Relaxed structures: P6422 TaSi2(10-10) on I-42d SiO2(001)

3 cells of TaSi2(10-10) on 4 of SiO2(001), with [1-210] along [100]; the film is strained by +2.5% and −0.6% in the plane and −0.1% along its normal. The learned potential PET-MAD placed the film on the substrate, for up to three pairs of terminations. DFT then relaxed up to 6 Å on each side of the interface, with the rest of the substrate held and the rest of the film rigid, and the same atoms of each slab alone.

The interface (80 O, 94 Si and 27 Ta atoms), relaxed in r2SCAN+rVV10:
201
Lattice="4.8856 0 0 0 19.5426 0 0 0 43.2" pbc="T T F"
O 2.179 3.161 6.581
O 2.179 8.046 6.581
O 2.179 12.932 6.581
O 2.179 17.818 6.581
Si 2.685 4.274 7.468
Si 2.685 9.159 7.468
Si 2.685 14.045 7.468
Si 2.685 18.931 7.468
O 4.204 4.529 7.883
O 4.204 9.415 7.883
O 4.204 14.3 7.883
O 4.204 19.186 7.883
O 1.787 0.417 8.327
O 1.787 5.303 8.327
O 1.787 10.188 8.327
O 1.787 15.074 8.327
Si 0.332 0.199 9.006
Si 0.332 5.085 9.006
Si 0.332 9.971 9.006
Si 0.332 14.856 9.006
O 4.628 1.563 9.622
O 4.628 6.449 9.622
O 4.628 11.335 9.622
O 4.628 16.22 9.622
O 0.553 3.999 10.182
O 0.553 8.884 10.182
O 0.553 13.77 10.182
O 0.553 18.655 10.182
Si 0.057 2.606 10.815
Si 0.057 7.492 10.815
Si 0.057 12.377 10.815
Si 0.057 17.263 10.815
O 1.199 1.95 11.746
O 3.629 2.931 11.682
O 1.199 6.835 11.746
O 3.629 7.817 11.682
O 1.199 11.721 11.746
O 3.629 12.702 11.682
O 1.199 16.607 11.746
O 3.629 17.588 11.682
Si 2.443 2.443 12.648
Si 2.443 7.329 12.648
Si 2.443 12.214 12.648
Si 2.443 17.1 12.648
O 2.97 1.221 13.56
O 1.916 3.664 13.56
O 2.97 6.107 13.56
O 1.916 8.55 13.56
O 2.97 10.993 13.56
O 1.916 13.435 13.56
O 2.97 15.878 13.56
O 1.916 18.321 13.56
Si 2.443 0 14.473
Si 2.443 4.886 14.473
Si 2.443 9.771 14.473
Si 2.443 14.657 14.473
O 1.221 0.527 15.385
O 3.664 4.359 15.385
O 1.221 5.413 15.385
O 3.664 9.244 15.385
O 1.221 10.298 15.385
O 3.664 14.13 15.385
O 1.221 15.184 15.385
O 3.664 19.015 15.385
Si 0 0 16.297
Si 0 4.886 16.297
Si 0 9.771 16.297
Si 0 14.657 16.297
O 4.359 1.221 17.21
O 0.527 3.664 17.21
O 4.359 6.107 17.21
O 0.527 8.55 17.21
O 4.359 10.993 17.21
O 0.527 13.435 17.21
O 4.359 15.878 17.21
O 0.527 18.321 17.21
Si 0 2.443 18.122
Si 0 7.329 18.122
Si 0 12.214 18.122
Si 0 17.1 18.122
O 3.627 17.682 18.945
O 1.261 1.899 18.987
O 3.629 12.728 18.971
O 1.216 6.843 19.08
O 3.656 7.814 19.057
O 1.191 11.707 19.066
O 1.165 16.68 19.099
O 3.716 2.797 19.175
Si 2.525 12.028 19.901
Si 2.52 17.007 19.88
Si 2.427 2.294 20.027
Si 2.479 7.246 20.014
O 2.985 15.515 20.307
O 3.051 10.658 20.55
O 3.018 5.956 20.828
O 1.982 3.551 20.928
O 2.709 1.025 21.01
O 2.063 8.354 21.116
O 2.269 13.034 21.121
O 2.277 17.97 21.139
Si 2.197 14.599 21.392
O 0.624 14.959 21.395
Si 2.366 9.807 21.744
Si 2.594 4.754 21.818
Si 2.341 19.34 21.998
O 0.99 10.529 22.253
O 4.633 17.087 22.547
Si 4.59 15.487 22.614
O 3.865 4.233 22.671
O 3.063 14.935 22.73
O 0.915 19.46 22.742
O 1.416 5.223 22.834
O 3.391 9.802 23.006
O 3.366 19.211 23.253
Si 0.049 9.981 23.482
Si 4.777 18.422 23.47
O 1 2.713 23.593
Si 0.334 4.235 23.56
O 0.665 8.471 23.73
O 0.459 14.901 23.896
Ta 1.318 2.244 25.427
Ta 1.293 8.555 25.534
Ta 1.247 15.166 25.568
Si 0.383 17.679 25.719
Si 0.244 10.912 25.786
Si 0.187 4.521 25.906
Si 2.494 6.454 26.023
Si 2.492 13.046 26.005
Si 2.422 0.075 26.103
Si 3.799 2.233 26.49
Si 3.773 8.697 26.612
Si 3.742 15.211 26.627
Ta 2.525 10.863 27.331
Ta 2.537 17.403 27.338
Ta 0.072 0.081 27.407
Ta 2.518 4.333 27.36
Ta 0.144 6.584 27.432
Ta 0.136 13.071 27.38
Si 1.319 2.212 28.212
Si 1.321 15.251 28.248
Si 1.344 8.733 28.253
Si 2.509 6.562 28.749
Si 0.161 10.877 28.741
Si 2.497 13.074 28.738
Si 0.154 17.409 28.731
Si 2.471 0.054 28.756
Si 0.165 4.367 28.769
Ta 3.763 2.209 29.439
Ta 3.778 8.726 29.461
Ta 3.769 15.239 29.453
Si 0.17 0.034 30.079
Si 2.483 4.391 30.068
Si 0.193 6.552 30.087
Si 2.488 10.915 30.052
Si 0.19 13.062 30.06
Si 2.475 17.427 30.054
Si 1.327 2.209 30.757
Si 1.34 8.729 30.769
Si 1.331 15.239 30.769
Ta 2.558 0.055 31.501
Ta 0.116 4.374 31.5
Ta 2.558 6.569 31.501
Ta 0.116 10.888 31.5
Ta 2.558 13.083 31.501
Ta 0.116 17.403 31.5
Si 3.78 2.215 32.261
Si 3.78 8.729 32.261
Si 3.78 15.243 32.261
Si 0.057 0.065 32.878
Si 2.617 4.365 32.876
Si 0.057 6.579 32.878
Si 2.617 10.879 32.876
Si 0.057 13.094 32.878
Si 2.617 17.393 32.876
Ta 1.335 2.216 33.531
Ta 1.335 8.731 33.531
Ta 1.335 15.245 33.531
Si 2.63 0.024 34.139
Si 0.041 4.408 34.143
Si 2.63 6.538 34.139
Si 0.041 10.922 34.143
Si 2.63 13.052 34.139
Si 0.041 17.436 34.143
Si 3.78 2.217 34.962
Si 3.78 8.731 34.962
Si 3.78 15.245 34.962
Ta 0.172 0.049 35.577
Ta 2.502 4.388 35.574
Ta 0.172 6.563 35.577
Ta 2.502 10.902 35.574
Ta 0.172 13.077 35.577
Ta 2.502 17.416 35.574
Si 1.337 2.219 36.316
Si 1.337 8.733 36.316
Si 1.337 15.247 36.316
Si 2.739 0.265 36.698
Si 4.818 4.173 36.703
Si 2.739 6.779 36.698
Si 4.818 10.687 36.703
Si 2.739 13.293 36.698
Si 4.818 17.201 36.703

The strained slab of P6422 TaSi2(10-10) alone (54 Si and 27 Ta atoms), relaxed in r2SCAN+rVV10:
81
Lattice="4.8856 0 0 0 19.5426 0 0 0 25.6" pbc="T T F"
Ta 1.374 2.186 7.245
Ta 1.374 8.7 7.245
Ta 1.374 15.214 7.245
Si 0.317 4.415 7.536
Si 2.431 6.471 7.535
Si 0.317 10.929 7.536
Si 2.431 12.985 7.535
Si 0.317 17.443 7.536
Si 2.431 19.499 7.535
Si 3.817 2.186 8.2
Si 3.817 8.701 8.2
Si 3.817 15.215 8.2
Ta 0.141 0.034 8.989
Ta 2.608 4.34 8.989
Ta 0.141 6.548 8.989
Ta 2.608 10.854 8.989
Ta 0.141 13.062 8.989
Ta 2.608 17.368 8.989
Si 1.374 2.187 9.837
Si 1.374 8.701 9.837
Si 1.374 15.215 9.837
Si 2.529 0.031 10.35
Si 0.219 4.342 10.35
Si 2.529 6.545 10.35
Si 0.219 10.856 10.35
Si 2.529 13.059 10.35
Si 0.219 17.37 10.35
Ta 3.817 2.187 11.069
Ta 3.817 8.701 11.069
Ta 3.817 15.215 11.069
Si 0.223 0.003 11.681
Si 2.523 4.37 11.681
Si 0.223 6.518 11.681
Si 2.523 10.884 11.681
Si 0.223 13.032 11.681
Si 2.523 17.398 11.681
Si 1.373 2.187 12.386
Si 1.373 8.701 12.386
Si 1.373 15.215 12.386
Ta 2.594 0.027 13.114
Ta 0.152 4.346 13.113
Ta 2.594 6.541 13.114
Ta 0.152 10.86 13.113
Ta 2.594 13.055 13.114
Ta 0.152 17.374 13.113
Si 3.816 2.187 13.874
Si 3.816 8.701 13.874
Si 3.816 15.215 13.874
Si 0.093 0.037 14.491
Si 2.653 4.337 14.489
Si 0.093 6.551 14.491
Si 2.653 10.851 14.489
Si 0.093 13.065 14.491
Si 2.653 17.365 14.489
Ta 1.371 2.188 15.143
Ta 1.371 8.703 15.143
Ta 1.371 15.217 15.143
Si 0.076 4.38 15.756
Si 2.666 6.509 15.752
Si 0.076 10.894 15.756
Si 2.666 13.024 15.752
Si 0.076 17.408 15.756
Si 2.666 19.538 15.752
Si 3.816 2.189 16.575
Si 3.816 8.703 16.575
Si 3.816 15.217 16.575
Ta 0.208 0.021 17.19
Ta 2.538 4.36 17.187
Ta 0.208 6.535 17.19
Ta 2.538 10.874 17.187
Ta 0.208 13.049 17.19
Ta 2.538 17.388 17.187
Si 1.373 2.191 17.929
Si 1.373 8.705 17.929
Si 1.373 15.219 17.929
Si 2.775 0.237 18.311
Si 4.854 4.144 18.315
Si 2.775 6.751 18.311
Si 4.854 10.659 18.315
Si 2.775 13.265 18.311
Si 4.854 17.173 18.315

The interface (80 O, 94 Si and 27 Ta atoms), relaxed in r2SCAN+rVV10:
201
Lattice="4.8856 0 0 0 19.5426 0 0 0 43.2" pbc="T T F"
O 2.179 3.161 6.567
O 2.179 8.046 6.567
O 2.179 12.932 6.567
O 2.179 17.818 6.567
Si 2.685 4.274 7.454
Si 2.685 9.159 7.454
Si 2.685 14.045 7.454
Si 2.685 18.931 7.454
O 4.204 4.529 7.869
O 4.204 9.415 7.869
O 4.204 14.3 7.869
O 4.204 19.186 7.869
O 1.787 0.417 8.313
O 1.787 5.303 8.313
O 1.787 10.188 8.313
O 1.787 15.074 8.313
Si 0.332 0.199 8.992
Si 0.332 5.085 8.992
Si 0.332 9.971 8.992
Si 0.332 14.856 8.992
O 4.628 1.563 9.608
O 4.628 6.449 9.608
O 4.628 11.335 9.608
O 4.628 16.22 9.608
O 0.553 3.999 10.168
O 0.553 8.884 10.168
O 0.553 13.77 10.168
O 0.553 18.655 10.168
Si 0.057 2.606 10.801
Si 0.057 7.492 10.801
Si 0.057 12.377 10.801
Si 0.057 17.263 10.801
O 1.199 1.95 11.732
O 3.629 2.931 11.668
O 1.199 6.835 11.732
O 3.629 7.817 11.668
O 1.199 11.721 11.732
O 3.629 12.702 11.668
O 1.199 16.607 11.732
O 3.629 17.588 11.668
Si 2.443 2.443 12.634
Si 2.443 7.329 12.634
Si 2.443 12.214 12.634
Si 2.443 17.1 12.634
O 2.97 1.221 13.547
O 1.916 3.664 13.547
O 2.97 6.107 13.547
O 1.916 8.55 13.547
O 2.97 10.993 13.547
O 1.916 13.435 13.547
O 2.97 15.878 13.547
O 1.916 18.321 13.547
Si 2.443 0 14.459
Si 2.443 4.886 14.459
Si 2.443 9.771 14.459
Si 2.443 14.657 14.459
O 1.221 0.527 15.371
O 3.664 4.359 15.371
O 1.221 5.413 15.371
O 3.664 9.244 15.371
O 1.221 10.298 15.371
O 3.664 14.13 15.371
O 1.221 15.184 15.371
O 3.664 19.015 15.371
Si 0 0 16.283
Si 0 4.886 16.283
Si 0 9.771 16.283
Si 0 14.657 16.283
O 4.359 1.221 17.195
O 0.527 3.664 17.195
O 4.359 6.107 17.195
O 0.527 8.55 17.195
O 4.359 10.993 17.195
O 0.527 13.435 17.195
O 4.359 15.878 17.195
O 0.527 18.321 17.195
Si 0 2.443 18.108
Si 0 7.329 18.108
Si 0 12.214 18.108
Si 0 17.1 18.108
O 1.265 1.819 18.905
O 1.276 6.817 18.938
O 3.623 17.705 18.928
O 3.647 12.763 18.969
O 3.695 2.924 19.091
O 3.734 7.739 19.145
O 1.211 11.694 19.054
O 1.18 16.685 19.126
Si 2.351 2.494 19.887
Si 2.462 12.24 19.925
Si 2.47 17.229 19.946
Si 2.392 7.361 19.953
O 1.592 3.82 20.431
O 1.96 8.719 20.702
O 1.971 13.496 20.796
O 3.083 15.962 20.75
O 3.076 11.089 20.877
O 2.075 18.439 20.947
O 2.744 1.451 21.056
O 2.549 6.21 21.066
Si 1.76 4.908 21.607
Si 2.434 14.786 21.638
Si 2.729 9.743 21.692
Si 2.289 0.169 21.931
O 0.323 5.265 22.282
O 4.1 9.067 22.261
O 1.079 15.395 22.271
O 0.941 0.545 22.749
O 2.754 4.231 22.675
O 3.539 14.33 22.74
O 1.636 10.095 22.845
O 3.376 19.381 23.082
Si 4.168 4.604 23.358
Si 0.427 9.117 23.367
Si 0.053 14.834 23.398
O 1.204 7.67 23.677
O 4.85 3.183 23.806
Si 4.824 19.384 23.837
O 0.449 17.822 23.892
O 0.824 13.512 24.046
Si 0.202 16.566 24.965
Si 1.607 7.193 25.25
Si 4.713 3.033 25.447
Si 3.251 5.228 25.537
Si 4.537 9.67 25.472
Si 1.702 13.613 25.472
Si 1.975 0.528 25.709
Si 3.117 11.602 26.021
Si 3.265 17.992 26.115
Ta 4.475 0.712 26.598
Ta 2.124 2.915 26.743
Ta 4.298 7.332 26.778
Ta 2.028 9.389 26.821
Ta 4.291 13.758 26.846
Ta 1.999 15.858 26.783
Si 0.696 5.067 27.215
Si 0.725 11.598 27.233
Si 0.78 18.077 27.458
Si 4.535 2.925 28.128
Si 1.839 7.209 28.114
Si 4.478 15.952 28.075
Si 1.911 0.754 28.192
Si 4.512 9.464 28.168
Si 1.801 13.715 28.189
Ta 3.192 5.086 28.718
Ta 3.175 11.6 28.774
Ta 3.198 18.103 28.821
Si 4.493 0.725 29.419
Si 1.931 2.934 29.416
Si 4.449 7.249 29.426
Si 1.903 9.424 29.438
Si 4.441 13.76 29.446
Si 1.902 15.926 29.431
Si 0.731 5.088 30.024
Si 0.729 11.595 30.063
Si 0.756 18.093 30.087
Ta 1.961 0.723 30.844
Ta 4.405 2.918 30.842
Ta 1.961 7.237 30.844
Ta 4.405 9.432 30.842
Ta 1.961 13.751 30.844
Ta 4.405 15.946 30.842
Si 3.184 5.077 31.596
Si 3.184 11.591 31.596
Si 3.184 18.106 31.596
Si 4.336 0.74 32.241
Si 2.033 2.9 32.238
Si 4.336 7.254 32.241
Si 2.033 9.414 32.238
Si 4.336 13.768 32.241
Si 2.033 15.928 32.238
Ta 0.739 5.074 32.862
Ta 0.739 11.589 32.862
Ta 0.739 18.103 32.862
Si 1.998 0.729 33.581
Si 4.368 2.909 33.579
Si 1.998 7.243 33.581
Si 4.368 9.423 33.579
Si 1.998 13.757 33.581
Si 4.368 15.937 33.579
Si 3.187 5.079 34.11
Si 3.187 11.593 34.11
Si 3.187 18.107 34.11
Ta 4.393 0.703 34.944
Ta 1.977 2.937 34.94
Ta 4.393 7.217 34.944
Ta 1.977 9.452 34.94
Ta 4.393 13.731 34.944
Ta 1.977 15.966 34.94
Si 0.741 5.076 35.796
Si 0.741 11.591 35.796
Si 0.741 18.105 35.796
Si 2.068 0.8 36.381
Si 4.303 2.841 36.38
Si 2.068 7.314 36.381
Si 4.303 9.355 36.38
Si 2.068 13.828 36.381
Si 4.303 15.869 36.38
Ta 3.181 5.075 36.686
Ta 3.181 11.589 36.686
Ta 3.181 18.103 36.686

The strained slab of P6422 TaSi2(10-10) alone (54 Si and 27 Ta atoms), relaxed in r2SCAN+rVV10:
81
Lattice="4.8856 0 0 0 19.5426 0 0 0 25.6" pbc="T T F"
Si 1.79 0.486 7.207
Si 4.545 3.13 7.207
Si 1.79 7 7.207
Si 4.546 9.644 7.207
Si 1.79 13.514 7.207
Si 4.545 16.159 7.207
Si 3.167 5.065 7.7
Si 3.167 11.579 7.7
Si 3.167 18.093 7.7
Ta 4.338 0.743 8.367
Ta 1.997 2.872 8.367
Ta 4.338 7.258 8.367
Ta 1.997 9.386 8.367
Ta 4.338 13.772 8.367
Ta 1.997 15.9 8.367
Si 0.725 5.065 9.057
Si 0.725 11.579 9.057
Si 0.725 18.093 9.057
Si 1.873 0.704 9.772
Si 4.461 2.911 9.772
Si 1.873 7.218 9.772
Si 4.461 9.425 9.772
Si 1.873 13.732 9.772
Si 4.461 15.94 9.772
Ta 3.167 5.064 10.462
Ta 3.167 11.578 10.462
Ta 3.167 18.093 10.462
Si 4.45 0.714 11.056
Si 1.884 2.901 11.056
Si 4.45 7.228 11.056
Si 1.884 9.415 11.056
Si 4.45 13.742 11.056
Si 1.884 15.929 11.056
Si 0.724 5.064 11.722
Si 0.724 11.579 11.722
Si 0.724 18.093 11.722
Ta 1.944 0.71 12.481
Ta 4.388 2.905 12.48
Ta 1.944 7.224 12.481
Ta 4.388 9.419 12.48
Ta 1.944 13.738 12.481
Ta 4.388 15.933 12.48
Si 3.167 5.064 13.234
Si 3.167 11.579 13.234
Si 3.167 18.093 13.234
Si 4.319 0.727 13.879
Si 2.017 2.887 13.876
Si 4.319 7.241 13.879
Si 2.017 9.401 13.876
Si 4.319 13.755 13.879
Si 2.017 15.915 13.876
Ta 0.722 5.061 14.499
Ta 0.722 11.576 14.499
Ta 0.722 18.09 14.499
Si 1.981 0.716 15.219
Si 4.351 2.896 15.216
Si 1.981 7.23 15.219
Si 4.351 9.41 15.216
Si 1.981 13.744 15.219
Si 4.351 15.924 15.216
Si 3.17 5.066 15.747
Si 3.17 11.58 15.747
Si 3.17 18.094 15.747
Ta 4.376 0.69 16.581
Ta 1.96 2.925 16.578
Ta 4.376 7.204 16.581
Ta 1.96 9.439 16.578
Ta 4.376 13.718 16.581
Ta 1.96 15.953 16.578
Si 0.724 5.063 17.434
Si 0.724 11.578 17.434
Si 0.724 18.092 17.434
Si 2.051 0.787 18.019
Si 4.286 2.828 18.017
Si 2.051 7.301 18.019
Si 4.286 9.342 18.017
Si 2.051 13.815 18.019
Si 4.286 15.856 18.017
Ta 3.164 5.062 18.324
Ta 3.164 11.576 18.324
Ta 3.164 18.09 18.324
